Relaxed crystal structures

LiGdCu2F8 (I422), relaxed in r2SCAN:
{"group": "I422", "cell": {"a": 5.285, "c": 10.253}, "sites": [["Li", "2a", 0, 0, 0], ["Gd", "2b", 0, 0, 0.5], ["Cu", "4d", 0, 0.5, 0.25], ["F", "16k", 0.1822, 0.3185, 0.6214]]}

CsLi2CuF5 (C2/c), relaxed in r2SCAN:
{"group": "C2/c", "cell": {"a": 8.912, "b": 13.701, "c": 5.439, "beta": 113.78}, "sites": [["Cu", "4a", 0, 0, 0], ["Cs", "4e", 0, 0.2592, 0.75], ["Li", "8f", 0.3715, 0.9631, 0.2814], ["F", "4e", 0, 0.0979, 0.25], ["F", "8f", 0.1672, 0.9313, 0.2851], ["F", "8f", 0.412, 0.0774, 0.4841]]}

CuBe2F6 (C2/c), relaxed in r2SCAN:
{"group": "C2/c", "cell": {"a": 16.023, "b": 8.492, "c": 5.294, "beta": 114.77}, "sites": [["Cu", "4a", 0, 0, 0], ["Be", "8f", 0.2048, 0.9135, 0.4425], ["F", "4e", 0, 0.1538, 0.25], ["F", "8f", 0.098, 0.896, 0.3108], ["F", "8f", 0.2324, -0.0002, 0.7281], ["F", "4c", 0.25, 0.25, 0]]}

CuBe2F6 (C2/m), relaxed in r2SCAN:
{"group": "C2/m", "cell": {"a": 5.303, "b": 13.333, "c": 7.046, "beta": 105.75}, "sites": [["Cu", "4e", 0.25, 0.25, 0], ["Be", "8j", 0.2117, 0.1112, 0.3845], ["F", "4g", 0, 0.3478, 0], ["F", "4h", 0, 0.1262, 0.5], ["F", "4h", 0, 0.3618, 0.5], ["F", "4i", 0.2062, 0, 0.3208], ["F", "8j", 0.1284, 0.1808, 0.2025]]}

LiCu(BF4)F2 (C2/m), relaxed in r2SCAN:
{"group": "C2/m", "cell": {"a": 13.885, "b": 5.495, "c": 10.148, "beta": 139.46}, "sites": [["Cu", "4e", 0.25, 0.25, 0], ["Li", "4i", 0.5903, 0, 0.4268], ["B", "4i", 0.233, 0, 0.664], ["F", "4i", 0.8903, 0, 0.1327], ["F", "4i", 0.6882, 0, 0.1351], ["F", "4i", 0.6165, 0, 0.8005], ["F", "4i", 0.668, 0, 0.339], ["F", "8j", 0.6444, 0.2907, 0.5663]]}

LiCu(BF4)F2 (Ama2), relaxed in r2SCAN:
{"group": "Ama2", "cell": {"a": 5.472, "b": 12.609, "c": 7.822}, "sites": [["Cu", "4a", 0, 0, 0], ["Li", "4b", 0.25, 0.8295, 0.2915], ["B", "4b", 0.25, 0.2467, 0.132], ["F", "4b", 0.25, 0.1576, 1.0211], ["F", "4b", 0.25, 0.3375, 0.0309], ["F", "4b", 0.25, 0.9582, 0.1638], ["F", "4b", 0.25, 0.9683, 0.8443], ["F", "8c", 0.0406, 0.2423, 0.2341]]}

FrCuF3 (C2), relaxed in r2SCAN:
{"group": "C2", "cell": {"a": 10.764, "b": 6.48, "c": 8.134, "beta": 110.08}, "sites": [["Cu", "2a", 0, 0, 0], ["Cu", "4c", 0.1181, 0.0252, 0.3592], ["Fr", "2b", 0, 0.5331, 0.5], ["Fr", "4c", 0.7129, 0.0222, 0.1435], ["F", "2b", 0, 0.0431, 0.5], ["F", "4c", 0.2142, 0.0195, 0.2019], ["F", "4c", 0.9958, 0.2022, 0.1776], ["F", "4c", 0.9768, 0.7985, 0.1555], ["F", "4c", 0.2315, 0.8271, 0.5022]]}
